Trigonal FeHfF6 from first principles

FeHfF6 was built from MnHfF6 (R-3; itself a constructed crystal) by replacing Mn by Fe.

The geometry is from PBEsol (ABINIT, 53 Ha cutoff) under symmetry constraints. Values from the machine-learned potential MACE-MPA-0 follow a separate relaxation.

Computing times, on virtual CPUs of a shared Intel Xeon server
Method | k-points | One run
PBEsol (ABINIT) | 8×8×8 | 24 min on 16 CPUs
r2SCAN (GPAW) | 8×8×8 | not given
TM (VASP) | 8×8×8 | not given
HSE06 (VASP) | 5×5×5 | not given
MACE-MPA-0 | n/a | under 1 s on 1 CPU
PBEsol+DMFT (w2dynamics) | 8×8×8 | not given
One run is the wall time to compute the 8-atom cell from scratch, at fixed geometry with those k-points, plus any analysis of its bands, orbitals and charges, which differs between methods. DMFT's k-points and times are for primitive cells, which can have fewer atoms, and one run covers its bands and all the iterations of its loop.

PBEsol often misses the gap of magnetic compounds like this one. The density of states is a broadened average over interpolated bands, and can be 20% or more from the value at the Fermi level itself. The spins were started parallel, and another order may lie lower.

The crystal is trigonal (R-3). Its primitive cell in JSON:
{"lattice_angstrom": [[2.845, 1.6426, 4.6511], [-2.845, 1.6426, 4.6511], [0.0, -3.2852, 4.6511]], "species": ["F", "F", "F", "F", "F", "F", "Fe", "Hf"], "fractional": [[0.2373, 0.269, 0.7469], [0.7627, 0.731, 0.2531], [0.269, 0.7469, 0.2373], [0.731, 0.2531, 0.7627], [0.7469, 0.2373, 0.269], [0.2531, 0.7627, 0.731], [0.0, 0.0, 0.0], [0.5, 0.5, 0.5]]}

Formation energy (eV/atom): PBEsol gives −3.128
Spin moment per atom (μB): PBEsol gives 0.50
Volume per atom (Å³): PBEsol gives 16.30, MACE-MPA-0 gives 17.43
Bulk modulus (GPa): MACE-MPA-0 gives 33
Density of states at E_F (states/eV per atom): PBEsol gives 0.93

It has no band gap in PBEsol, and the states at the Fermi level are mainly Fe d. Dynamical mean-field theory (PBEsol+DMFT in w2dynamics; U = 7.2 eV and J = 0.82 eV on Fe d; a static U of 12 eV on F p) describes the paramagnet at 600 K. Such results depend on U and J, and a gap is typically 0.6 eV off. The paramagnet is an insulator, whose states are 97% Fe d just below the gap and 1% just above. It has a gap of about 3.8 eV and unscreened d moments of up to 3.9 μB.

At 0 K, MACE-MPA-0 finds no imaginary vibration in a supercell of 64 atoms.